Relaxed surfaces of In3TaO7 (C2221)

Miller indices refer to the conventional cell with roughly a = 10.2 Å, b = 7.2 Å, c = 7.3 Å. A slab's termination, or an adsorbate's site, needn't be the most stable one. Unless it was free, the lattice is the bulk crystal's, which may come from another functional.

A (101) slab (24 In, 56 O and 8 Ta atoms), relaxed in r2SCAN with the first 38 atoms held:
88
Lattice="7.4052 0 0 0 12.5554 0 0 0 25.9597" pbc="T T F"
O 0 7.287 10.776
O 3.703 0.867 10.876
O 5.871 4.254 10.889
O 1.343 4.41 10.95
In 5.47 6.325 11.38
Ta 0.063 3.113 11.503
In 4.032 3.113 11.503
In 1.936 6.392 11.476
Ta 3.64 9.39 11.503
In 7.076 9.39 11.503
In 1.936 12.389 11.53
In 5.47 12.456 11.626
O 1.343 1.815 12.057
O 5.871 1.971 12.117
O 3.703 5.358 12.131
O 0 11.494 12.231
O 5.236 8.426 12.369
O 2.36 8.43 12.536
O 3.703 10.964 12.603
O 0 3.615 13.356
O 6.062 6.148 13.423
O 1.534 6.153 13.59
O 3.703 3.084 13.729
O 2.169 0.052 13.842
O 0 9.22 13.829
O 5.046 0.208 13.903
In 1.767 2.122 14.333
In 5.638 2.19 14.429
In 3.374 5.188 14.456
Ta 7.343 5.188 14.456
In 5.638 8.186 14.484
In 0.329 11.466 14.456
Ta 3.765 11.466 14.456
In 1.767 8.254 14.579
O 5.046 10.168 15.01
O 0 1.156 15.084
O 2.169 10.324 15.07
O 3.703 7.292 15.184
O 7.394 11.852 7.426
O 6.044 2.268 7.56
O 1.622 2.125 7.832
O 2.138 8.414 7.753
O 4.576 5.887 7.924
O 4.931 8.84 7.869
O 3.634 11.646 8.045
Ta 7.307 1.049 8.297
O 7.389 5.266 8.262
Ta 3.76 7.502 8.376
In 1.677 10.686 8.399
In 5.621 4.1 8.541
In 5.604 10.769 8.548
In 0.464 7.382 8.683
In 3.281 1.043 8.778
In 1.71 4.114 8.821
O 7.391 9.507 9.161
O 3.697 3.245 9.334
O 2.254 6.277 9.296
O 1.415 0.054 9.494
O 6.006 0.186 9.488
O 7.404 2.432 9.754
O 4.109 7.775 10.255
O 2.388 10.152 10.362
O 5.262 10.417 10.686
O 1.559 4.162 15.273
O 6.09 4.426 15.598
O 0.406 6.804 15.704
O 3.701 12.147 16.205
O 2.303 1.837 16.472
O 5.117 1.969 16.465
O 7.399 11.333 16.625
O 5.956 8.301 16.664
O 3.688 5.071 16.798
In 5.413 10.465 17.139
In 6.983 0.981 17.182
In 4.166 7.197 17.277
In 1.901 3.809 17.411
In 1.918 10.479 17.418
In 5.38 3.892 17.56
Ta 0.057 7.077 17.584
Ta 3.605 0.974 17.663
O 3.686 9.312 17.697
O 7.337 2.933 17.915
O 0.873 8.692 18.036
O 1.229 5.739 18.091
O 5.325 12.454 18.128
O 5.841 6.165 18.207
O 2.341 12.31 18.4
O 3.691 2.727 18.533

A (201) slab (18 In, 42 O and 6 Ta atoms), relaxed in r2SCAN with the first 23 atoms held:
66
Lattice="7.4052 0 0 -3.7026 8.8595 0 0 0 28.2579" pbc="T T F"
O 6.062 1.958 12.277
O 1.534 2.017 12.433
O -2.36 6.277 12.433
O 2.169 6.443 12.438
In -1.767 4.232 12.597
In 1.767 4.328 12.665
O 3.703 8.406 13.058
Ta -0.063 1.397 13.571
In 3.374 1.397 13.571
O 3.703 3.622 13.556
O 0 8.03 13.586
O 0 3.247 14.084
In -1.936 7.325 14.477
In 1.936 7.42 14.545
O 1.534 0.776 14.709
O -1.534 5.209 14.704
O 1.343 5.376 14.709
O 6.062 0.835 14.865
O 3.703 6.664 15.507
Ta 0.063 4.337 15.663
In 4.032 4.337 15.663
O 3.703 2.011 15.82
O -1.343 7.84 16.462
O 3.609 7.547 7.598
O 5.268 4.788 8.302
O 2.008 4.73 8.375
In 2.01 6.838 8.622
In -2.165 6.909 8.61
O 3.697 2.125 8.943
Ta 3.625 4.012 9.225
O -0.098 6.638 9.273
O 0.009 2.257 9.618
In -0.291 4.336 9.556
O 3.675 5.979 10.036
In 5.441 1.51 10.314
In 1.91 1.573 10.39
O 2.107 8.183 10.378
O -2.419 8.331 10.364
O 5.183 3.727 10.579
O 2.505 3.7 10.759
O 3.675 0.712 11.379
Ta 3.755 7.257 11.455
In 0.3 7.378 11.495
O 0.011 5.059 11.632
O 1.42 7.897 16.547
O 1.341 3.304 16.652
In 1.936 1.18 16.767
In 5.396 1.21 16.792
O 5.857 3.359 16.816
O -0.124 5.601 17.035
In 3.249 7.208 17.524
O 3.702 5.093 17.607
O -0.091 0.488 17.725
Ta -0.099 7.302 17.944
O 3.963 0.359 18.443
In 1.948 4.311 18.659
In -1.847 4.566 18.723
O 2.044 1.994 18.849
O 1.59 6.496 18.764
O -1.498 6.653 19.017
O 0.008 3.835 19.406
In 0.1 1.757 19.499
O 3.901 3.63 19.745
Ta 3.843 1.685 19.978
O 5.709 1.438 20.301
O 2.947 1.171 21.375

A (110) slab (12 In, 28 O and 4 Ta atoms), relaxed in r2SCAN with the first 20 atoms held:
44
Lattice="6.3318 0 0 0 7.2187 0 0 0 26.8137" pbc="T T F"
O 2.426 2.098 11.178
Ta 4.294 1.805 11.409
In 1.32 0.059 11.452
In 1.009 3.668 11.468
Ta 4.367 5.414 11.511
O 6.235 5.707 11.743
O 3.799 0 11.843
O 6.271 1.651 11.952
O 3.996 5.121 13.357
O 4.183 1.959 13.457
O 1.361 0 13.6
O 1.221 3.609 13.702
In 6.303 1.805 14.197
In 3.386 7.16 14.319
In 3.273 3.551 14.609
In 0.356 5.414 14.731
O 5.439 0 15.226
O 5.298 3.609 15.327
O 2.476 5.568 15.47
O 2.663 1.512 15.571
O 6.317 1.707 7.442
O 3.213 7.189 7.68
O 3.244 3.441 8.007
In 5.308 0.037 8.289
In 1.968 1.69 8.269
In 5.255 3.328 8.566
In 2.467 5.388 8.751
O 0.84 3.724 9.26
O 4.657 5.523 9.334
O 1.072 7.133 9.326
O 4.675 1.477 9.606
O 2.455 5.193 10.941
O 4.843 3.61 11.097
O 3.139 3.58 16.676
O 0.342 5.402 17.029
O 0.355 1.811 17.257
In 5.425 0.026 17.395
Ta 2.335 1.868 17.435
In 5.349 3.574 17.412
Ta 2.339 5.229 17.49
O 2.179 7.181 17.914
O 4.247 5.506 17.994
O 4.214 1.702 18.101
O 1.794 3.685 18.532
